Relaxed structures: Pd(111) on YAlO3(001) (orthorhombic perovskite structure)

The metal film is strained to fit the substrate, and the learned potential PET-MAD placed it. DFT then relaxed the substrate's upper half and the film's two nearest planes, with the rest of the film rigid.

The interface (16 Al, 48 O, 48 Pd and 16 Y atoms), relaxed in r2SCAN+rVV10:
128
Lattice="5.3105 0 0 0 14.7242 0 0 0 29.3244" pbc="T T F"
O 4.372 0.128 5.5
O 4.373 3.552 5.5
O 4.372 7.49 5.5
O 4.373 10.914 5.5
O 2.663 5.521 6.019
O 2.663 12.883 6.019
Y 0.112 1.84 6.329
Y 5.104 5.521 6.279
Y 0.112 9.202 6.329
Y 5.104 12.883 6.279
O 2.458 1.84 6.543
Al 2.821 3.731 6.464
Al 2.821 7.311 6.464
O 2.458 9.202 6.543
Al 2.821 11.093 6.464
Al 2.821 14.673 6.464
O 1.14 3.955 7.418
O 1.14 7.088 7.418
O 1.14 11.317 7.418
O 1.14 14.45 7.418
O 3.744 3.965 8.01
O 3.743 7.078 8.011
O 3.744 11.327 8.01
O 3.743 14.44 8.011
O 5.176 1.84 8.546
O 5.176 9.202 8.546
Y 2.369 5.521 8.914
Y 2.369 12.883 8.914
Al 0.015 -0.001 8.976
Y 2.899 1.84 9.026
Al 0.015 3.682 8.976
Al 0.015 7.361 8.976
Y 2.899 9.202 9.026
Al 0.015 11.044 8.976
O 0.138 5.521 9.398
O 0.138 12.883 9.398
O 1.557 0.323 10.051
O 1.557 3.358 10.051
O 1.557 7.685 10.051
O 1.557 10.72 10.051
O 4.214 0.328 10.532
O 4.215 3.36 10.54
O 4.215 7.682 10.54
O 4.215 10.714 10.532
O 2.787 5.521 11.147
O 2.799 12.883 11.149
Y 0.271 1.831 11.514
Y 0.272 9.21 11.514
Al 2.645 3.689 11.594
Y 5.014 5.521 11.596
Al 2.646 7.352 11.594
Al 2.664 11.05 11.596
Y 5.04 12.882 11.624
Al 2.663 14.715 11.597
O 2.533 1.843 12.016
O 2.533 9.198 12.014
O 1.05 3.985 12.549
O 1.051 7.057 12.55
O 1.08 11.332 12.562
O 1.079 14.433 12.56
O 3.716 3.983 13.199
O 3.717 7.057 13.199
O 3.776 11.354 13.179
O 3.775 14.408 13.179
O 5.124 1.842 13.814
O 5.127 9.196 13.815
Al 0.064 3.712 14.049
Al 0.066 7.327 14.05
Al 0.109 11.065 14.093
Al 0.108 14.698 14.092
Y 2.88 1.858 14.233
Y 2.882 9.181 14.232
Y 2.441 5.518 14.403
Y 2.492 12.879 14.355
O 0.022 5.52 14.574
O 0.137 12.882 14.582
O 1.678 0.212 15.007
O 1.563 3.464 15.032
O 1.568 7.572 15.036
O 1.68 10.825 15.008
Pd 4.714 0.597 16.901
Pd 4.908 5.511 16.891
Pd 4.688 10.432 16.896
Pd 2.07 0.561 17.021
Pd 0.944 3.05 17.003
Pd 3.601 3.081 16.971
Pd 3.584 7.949 16.96
Pd 0.914 7.956 17.002
Pd 2.047 10.439 17.023
Pd 0.646 12.861 16.967
Pd 3.354 12.87 17.074
Pd 2.256 5.502 17.175
Pd 0.783 1.531 19.241
Pd 3.445 1.489 19.227
Pd 4.852 3.988 19.241
Pd 4.877 8.874 19.209
Pd 2.201 3.931 19.32
Pd 0.87 6.432 19.296
Pd 3.554 6.432 19.286
Pd 2.215 8.892 19.256
Pd 0.805 11.348 19.267
Pd 3.477 11.306 19.278
Pd 2.105 13.779 19.291
Pd 4.775 13.801 19.273
Pd 2.171 2.413 21.511
Pd 4.826 2.413 21.511
Pd 0.843 4.867 21.511
Pd 3.499 4.867 21.511
Pd 2.171 7.321 21.511
Pd 4.826 7.321 21.511
Pd 0.843 9.775 21.511
Pd 3.499 9.775 21.511
Pd 2.171 12.229 21.511
Pd 4.826 12.229 21.511
Pd 0.843 14.683 21.511
Pd 3.499 14.683 21.511
Pd 2.171 0.777 23.758
Pd 4.826 0.777 23.758
Pd 0.843 3.231 23.758
Pd 3.499 3.231 23.758
Pd 2.171 5.685 23.758
Pd 4.826 5.685 23.758
Pd 0.843 8.139 23.758
Pd 3.499 8.139 23.758
Pd 2.171 10.593 23.758
Pd 4.826 10.593 23.758
Pd 0.843 13.047 23.758
Pd 3.499 13.047 23.758

The substrate's slab alone (16 Al, 48 O and 16 Y atoms), relaxed in r2SCAN+rVV10:
80
Lattice="5.3105 0 0 0 14.7242 0 0 0 29.3244" pbc="T T F"
O 4.372 0.128 5.5
O 4.373 3.552 5.5
O 4.372 7.49 5.5
O 4.373 10.914 5.5
O 2.663 5.521 6.019
O 2.663 12.883 6.019
Y 0.112 1.84 6.329
Y 5.104 5.521 6.279
Y 0.112 9.202 6.329
Y 5.104 12.883 6.279
O 2.458 1.84 6.543
Al 2.821 3.731 6.464
Al 2.821 7.311 6.464
O 2.458 9.202 6.543
Al 2.821 11.093 6.464
Al 2.821 14.673 6.464
O 1.14 3.955 7.418
O 1.14 7.088 7.418
O 1.14 11.317 7.418
O 1.14 14.45 7.418
O 3.744 3.965 8.01
O 3.743 7.078 8.011
O 3.744 11.327 8.01
O 3.743 14.44 8.011
O 5.176 1.84 8.546
O 5.176 9.202 8.546
Y 2.369 5.521 8.914
Y 2.369 12.883 8.914
Al 0.015 -0.001 8.976
Y 2.899 1.84 9.026
Al 0.015 3.682 8.976
Al 0.015 7.361 8.976
Y 2.899 9.202 9.026
Al 0.015 11.044 8.976
O 0.138 5.521 9.398
O 0.138 12.883 9.398
O 1.557 0.323 10.051
O 1.557 3.358 10.051
O 1.557 7.685 10.051
O 1.557 10.72 10.051
O 4.215 0.342 10.522
O 4.215 3.339 10.522
O 4.215 7.704 10.522
O 4.215 10.701 10.522
O 2.8 5.522 11.151
O 2.8 12.884 11.151
Y 0.246 1.84 11.54
Y 0.246 9.203 11.54
Al 2.671 0.001 11.582
Al 2.671 3.68 11.582
Y 5.026 5.522 11.642
Al 2.671 7.363 11.582
Al 2.671 11.042 11.582
Y 5.026 12.884 11.642
O 2.513 1.841 12.019
O 2.513 9.203 12.019
O 1.092 3.972 12.549
O 1.092 7.072 12.549
O 1.092 11.334 12.549
O 1.092 14.434 12.549
O 3.798 3.957 13.14
O 3.798 7.087 13.14
O 3.798 11.319 13.14
O 3.798 14.449 13.14
O 5.115 1.841 14.016
O 5.115 9.203 14.016
Al 0.168 3.734 14.095
Al 0.168 7.309 14.095
Al 0.168 11.096 14.095
Al 0.168 14.671 14.095
Y 2.77 1.841 14.232
Y 2.77 9.203 14.232
Y 2.453 5.522 14.279
Y 2.453 12.884 14.279
O 0.006 5.522 14.544
O 0.006 12.884 14.544
O 1.72 0.127 15.058
O 1.72 3.554 15.058
O 1.72 7.49 15.058
O 1.72 10.916 15.058

The strained film alone (48 Pd atoms), relaxed in r2SCAN+rVV10:
48
Lattice="5.3105 0 0 0 14.7242 0 0 0 29.3244" pbc="T T F"
Pd 1.901 1.567 17.225
Pd 4.556 1.567 17.225
Pd 0.574 4.021 17.225
Pd 3.229 4.021 17.225
Pd 1.901 6.475 17.225
Pd 4.556 6.475 17.225
Pd 0.574 8.929 17.225
Pd 3.229 8.929 17.225
Pd 1.901 11.383 17.225
Pd 4.556 11.383 17.225
Pd 0.574 13.837 17.225
Pd 3.229 13.837 17.225
Pd 1.896 0.027 19.5
Pd 4.551 0.027 19.5
Pd 0.568 2.481 19.5
Pd 3.223 2.481 19.5
Pd 1.896 4.935 19.5
Pd 4.551 4.935 19.5
Pd 0.568 7.389 19.5
Pd 3.223 7.389 19.5
Pd 1.896 9.843 19.5
Pd 4.551 9.843 19.5
Pd 0.568 12.297 19.5
Pd 3.223 12.297 19.5
Pd 0.566 0.925 21.744
Pd 3.221 0.925 21.744
Pd 1.894 3.379 21.744
Pd 4.549 3.379 21.744
Pd 0.566 5.833 21.744
Pd 3.221 5.833 21.744
Pd 1.894 8.287 21.744
Pd 4.549 8.287 21.744
Pd 0.566 10.741 21.744
Pd 3.221 10.741 21.744
Pd 1.894 13.195 21.744
Pd 4.549 13.195 21.744
Pd 1.894 1.743 23.991
Pd 4.549 1.743 23.991
Pd 0.566 4.197 23.991
Pd 3.221 4.197 23.991
Pd 1.894 6.651 23.991
Pd 4.549 6.651 23.991
Pd 0.566 9.105 23.991
Pd 3.221 9.105 23.991
Pd 1.894 11.559 23.991
Pd 4.549 11.559 23.991
Pd 0.566 14.013 23.991
Pd 3.221 14.013 23.991
